Relaxed surfaces of InFe3N (Pm-3m)

Miller indices refer to the conventional cell with roughly a = 3.9 Å. A slab's termination, or an adsorbate's site, needn't be the most stable one. Unless it was free, the lattice is the bulk crystal's, which may come from another functional.

A (100) slab (9 Fe, 3 In and 3 N atoms, net moment 22.3 μB), relaxed in r2SCAN with the first 5 atoms held:
15
Lattice="3.8887 0 0 0 3.8887 0 0 0 24.0618" pbc="T T F"
In 0 0 11.059
Fe 1.944 1.944 11.059
Fe 1.944 0 13.003
Fe 0 1.944 13.003
N 1.944 1.944 13.003
In 0 0 6.726
Fe 1.944 1.944 7.152
Fe 1.944 0 9.067
Fe 0 1.944 9.067
N 1.944 1.944 9.154
In 0 0 14.917
Fe 1.944 1.944 15.03
Fe 1.944 0 16.818
Fe 0 1.944 16.818
N 1.944 1.944 17.064

A (111) slab (30 Fe, 10 In and 10 N atoms, net moment 73.9 μB), relaxed in r2SCAN:
50
Lattice="5.4995 0 0 0 9.5254 0 0 0 25.5658" pbc="T T F"
N 0 0.018 7.377
In 0 3.168 7.774
In 2.75 7.787 7.916
Fe 0 7.909 8.244
Fe 1.419 0.776 8.274
Fe 4.08 0.776 8.274
Fe 2.75 3.235 8.345
Fe 1.395 5.413 8.417
Fe 4.104 5.413 8.417
N 2.75 1.562 9.415
N 0 6.407 9.412
In 0 0.009 10.523
Fe 1.366 2.379 10.496
Fe 4.133 2.379 10.496
Fe 0 4.814 10.513
Fe 1.371 7.171 10.535
Fe 4.128 7.171 10.535
Fe 2.75 9.497 10.5
In 2.75 4.762 10.598
N 0 3.191 11.591
N 2.75 7.938 11.645
Fe 0 1.588 12.783
In 2.75 1.588 12.783
Fe 1.361 3.948 12.785
Fe 4.138 3.948 12.785
In 0 6.35 12.783
Fe 2.75 6.35 12.783
Fe 1.361 8.753 12.781
Fe 4.138 8.753 12.781
N 2.75 4.763 13.92
N 0 9.51 13.975
In 0 3.166 15.043
Fe 1.371 5.53 15.031
Fe 4.128 5.53 15.031
In 2.75 7.938 14.968
Fe 1.366 0.796 15.07
Fe 4.133 0.796 15.07
Fe 2.75 3.203 15.066
Fe 0 7.887 15.053
N 2.75 1.613 16.151
N 0 6.294 16.154
Fe 1.395 7.288 17.149
Fe 4.104 7.288 17.149
Fe 2.75 9.466 17.221
Fe 1.419 2.399 17.292
Fe 4.08 2.399 17.292
Fe 0 4.792 17.322
In 2.75 4.913 17.649
In 0 0.007 17.792
N 0 3.157 18.189

A (110) slab (24 Fe, 8 In and 8 N atoms, net moment 58.6 μB), relaxed in r2SCAN:
40
Lattice="5.4995 0 0 0 7.7774 0 0 0 25.339" pbc="T T F"
Fe 1.254 5.833 7.487
Fe 4.246 5.833 7.487
In 0 0.247 8.217
In 0 3.642 8.217
Fe 2.75 0.061 8.556
N 2.75 1.944 8.567
Fe 2.75 3.828 8.556
N 2.75 5.833 8.624
Fe 1.371 1.944 9.863
Fe 4.129 1.944 9.863
Fe 1.35 5.833 9.953
Fe 4.149 5.833 9.953
Fe 0 0.015 11.266
In 2.75 0.008 11.291
N 0 1.944 11.263
Fe 0 3.874 11.266
In 2.75 3.881 11.291
N 0 5.833 11.316
Fe 1.38 1.944 12.646
Fe 4.119 1.944 12.646
Fe 1.369 5.833 12.693
Fe 4.13 5.833 12.693
N 2.75 1.944 14.023
In 0 3.897 14.048
In 0 7.77 14.048
Fe 2.75 3.904 14.073
N 2.75 5.833 14.076
Fe 2.75 7.763 14.073
Fe 1.399 1.944 15.386
Fe 4.1 1.944 15.386
Fe 1.379 5.833 15.476
Fe 4.121 5.833 15.476
N 0 1.944 16.715
Fe 0 3.95 16.783
N 0 5.833 16.772
Fe 0 7.716 16.783
In 2.75 4.136 17.122
In 2.75 7.53 17.122
Fe 1.496 1.944 17.852
Fe 4.004 1.944 17.852

A (310) slab (54 Fe, 18 In and 18 N atoms, net moment 133.5 μB), relaxed in r2SCAN:
90
Lattice="7.7774 0 0 0 12.2972 0 0 0 25.4075" pbc="T T F"
In 4.268 8.5 7.377
In 7.398 8.5 7.377
Fe 5.833 4.18 7.54
N 5.833 2.269 7.612
Fe 1.944 9.704 7.588
N 1.944 2.229 7.753
Fe 0.022 2.473 7.89
Fe 3.866 2.473 7.89
Fe 1.944 0.474 8.361
Fe 5.833 0.539 8.354
Fe 1.944 7.366 8.42
In 0.297 5.1 8.539
In 3.591 5.1 8.539
Fe 5.833 6.587 8.593
Fe 3.917 10.892 9.004
Fe 7.749 10.892 9.004
N 1.944 11.025 9.028
N 5.833 11.031 8.972
Fe 5.833 2.886 9.528
Fe 1.944 3.042 9.523
Fe 5.833 9.253 9.681
Fe 1.944 9.308 9.926
In 0.014 1.155 10.216
In 3.875 1.155 10.216
Fe 0.03 7.387 10.174
Fe 3.858 7.387 10.174
N 5.833 7.435 10.321
N 1.944 7.456 10.413
Fe 5.833 5.531 10.776
Fe 1.944 5.553 10.785
Fe 1.944 11.676 10.891
Fe 5.833 11.665 10.86
N 5.833 3.668 11.309
Fe 0.015 3.727 11.36
N 1.944 3.685 11.355
Fe 3.873 3.727 11.36
In 3.933 9.834 11.564
In 7.733 9.834 11.564
Fe 1.944 1.846 12.025
Fe 5.833 1.857 12.05
Fe 1.944 7.993 12.248
Fe 5.833 7.988 12.181
Fe 0 0 12.704
Fe 3.889 0 12.704
N 5.833 0.009 12.684
In 0 6.149 12.704
In 3.889 6.149 12.704
N 1.944 12.288 12.723
Fe 1.944 4.309 13.226
Fe 5.833 4.304 13.16
Fe 1.944 10.44 13.358
Fe 5.833 10.451 13.382
In 0.044 2.463 13.843
In 3.844 2.463 13.843
Fe 3.904 8.57 14.047
Fe 7.762 8.57 14.047
N 1.944 8.629 14.099
N 5.833 8.612 14.052
Fe 1.944 0.632 14.548
Fe 5.833 0.621 14.516
Fe 5.833 6.744 14.622
Fe 1.944 6.766 14.631
N 5.833 4.841 14.994
N 1.944 4.863 15.086
Fe 3.919 4.91 15.234
Fe 7.747 4.91 15.234
In 3.903 11.143 15.191
In 7.763 11.143 15.191
Fe 5.833 2.989 15.481
Fe 1.944 3.044 15.727
Fe 5.833 9.255 15.885
Fe 1.944 9.411 15.879
N 1.944 1.266 16.435
N 5.833 1.272 16.379
Fe 0.029 1.405 16.404
Fe 3.86 1.405 16.404
Fe 1.944 5.71 16.814
In 4.186 7.198 16.868
In 7.48 7.198 16.868
Fe 5.833 4.931 16.988
Fe 5.833 11.824 17.047
Fe 1.944 11.758 17.054
Fe 3.911 9.824 17.517
Fe 7.755 9.824 17.517
N 5.833 10.068 17.654
Fe 5.833 2.593 17.819
N 1.944 10.028 17.795
Fe 1.944 8.117 17.868
In 0.379 3.797 18.03
In 3.51 3.797 18.03
